Relaxed surfaces of SiAs2 (Pa-3)

Miller indices refer to the conventional cell with roughly a = 6.1 Å. A slab's termination, or an adsorbate's site, needn't be the most stable one. Unless it was free, the lattice is the bulk crystal's, which may come from another functional.

A (100) slab with N added as an adsorbate (16 As, 1 N and 8 Si atoms), relaxed in RPBE with the first 16 atoms held:
25
Lattice="6.145 0 0 0 6.145 0 0 0 24.515" pbc="T T F"
As 2.383 2.293 5.509
As 0.69 5.365 5.509
Si 2.82 0.042 6.593
Si 0.253 3.115 6.593
As 5.425 0.681 6.942
As 3.793 3.754 6.942
As 2.327 0.723 8.838
As 0.746 3.796 8.838
Si 6.063 0.039 9.385
Si 3.155 3.112 9.385
As 5.448 2.367 10.209
As 3.77 5.439 10.209
As 2.375 2.367 11.806
As 0.697 5.439 11.806
Si 2.99 0.039 12.63
Si 0.082 3.112 12.63
As 3.854 3.841 13.141
As 5.349 0.737 13.189
As 2.073 0.483 15.094
As 0.767 3.559 15.085
Si 5.669 0.2 15.523
Si 3.623 3.317 15.471
N 2.197 2.329 15.594
As 5.427 2.348 16.639
As 3.615 5.435 16.642

A (100) slab with N added as an adsorbate (16 As, 1 N and 8 Si atoms), relaxed in RPBE with the first 16 atoms held:
25
Lattice="6.145 0 0 0 6.145 0 0 0 24.515" pbc="T T F"
As 2.383 2.293 5.509
As 0.69 5.365 5.509
Si 2.82 0.042 6.593
Si 0.253 3.115 6.593
As 5.425 0.681 6.942
As 3.793 3.754 6.942
As 2.327 0.723 8.838
As 0.746 3.796 8.838
Si 6.063 0.039 9.385
Si 3.155 3.112 9.385
As 5.448 2.367 10.209
As 3.77 5.439 10.209
As 2.375 2.367 11.806
As 0.697 5.439 11.806
Si 2.99 0.039 12.63
Si 0.082 3.112 12.63
As 5.378 0.715 13.228
As 3.855 3.775 13.213
As 0.919 3.824 14.943
As 2.501 0.798 15.303
Si 5.818 5.831 15.391
Si 3.641 3.105 15.542
N 0.749 0.812 16.194
As 5.946 2.476 16.67
As 3.872 5.381 16.73

A (100) slab (16 As and 8 Si atoms), relaxed in RPBE with the first 16 atoms held:
24
Lattice="6.145 0 0 0 6.145 0 0 0 24.515" pbc="T T F"
As 2.383 2.293 5.509
As 0.69 5.365 5.509
Si 2.82 0.042 6.593
Si 0.253 3.115 6.593
As 5.425 0.681 6.942
As 3.793 3.754 6.942
As 2.327 0.723 8.838
As 0.746 3.796 8.838
Si 6.063 0.039 9.385
Si 3.155 3.112 9.385
As 5.448 2.367 10.209
As 3.77 5.439 10.209
As 2.375 2.367 11.806
As 0.697 5.439 11.806
Si 2.99 0.039 12.63
Si 0.082 3.112 12.63
As 5.403 0.723 13.177
As 3.816 3.796 13.177
As 2.35 0.683 15.072
As 0.721 3.754 15.07
Si 5.892 0.043 15.422
Si 3.327 3.117 15.422
As 5.457 2.296 16.503
As 3.761 5.37 16.503

A (100) slab with H added as an adsorbate (16 As, 1 H and 8 Si atoms), relaxed in RPBE with the first 16 atoms held:
25
Lattice="6.145 0 0 0 6.145 0 0 0 24.515" pbc="T T F"
As 2.383 2.293 5.509
As 0.69 5.365 5.509
Si 2.82 0.042 6.593
Si 0.253 3.115 6.593
As 5.425 0.681 6.942
As 3.793 3.754 6.942
As 2.327 0.723 8.838
As 0.746 3.796 8.838
Si 6.063 0.039 9.385
Si 3.155 3.112 9.385
As 5.448 2.367 10.209
As 3.77 5.439 10.209
As 2.375 2.367 11.806
As 0.697 5.439 11.806
Si 2.99 0.039 12.63
Si 0.082 3.112 12.63
As 3.817 3.814 13.139
As 5.426 0.697 13.266
As 2.332 0.691 15.001
As 0.686 3.749 15.017
Si 3.267 3.148 15.363
Si 5.95 0.026 15.721
As 5.379 2.382 16.452
As 3.674 5.389 16.457
H 0.437 5.859 17.064

A (100) slab with H added as an adsorbate (16 As, 1 H and 8 Si atoms), relaxed in RPBE with the first 16 atoms held:
25
Lattice="6.145 0 0 0 6.145 0 0 0 24.515" pbc="T T F"
As 2.383 2.293 5.509
As 0.69 5.365 5.509
Si 2.82 0.042 6.593
Si 0.253 3.115 6.593
As 5.425 0.681 6.942
As 3.793 3.754 6.942
As 2.327 0.723 8.838
As 0.746 3.796 8.838
Si 6.063 0.039 9.385
Si 3.155 3.112 9.385
As 5.448 2.367 10.209
As 3.77 5.439 10.209
As 2.375 2.367 11.806
As 0.697 5.439 11.806
Si 2.99 0.039 12.63
Si 0.082 3.112 12.63
As 5.417 0.726 13.207
As 3.808 3.795 13.192
As 2.328 0.762 14.988
As 0.705 3.806 15.085
Si 3.251 3.048 15.432
Si 6.056 0.188 15.48
As 3.817 5.39 16.223
As 5.44 2.395 16.556
H 3.485 5.695 17.694
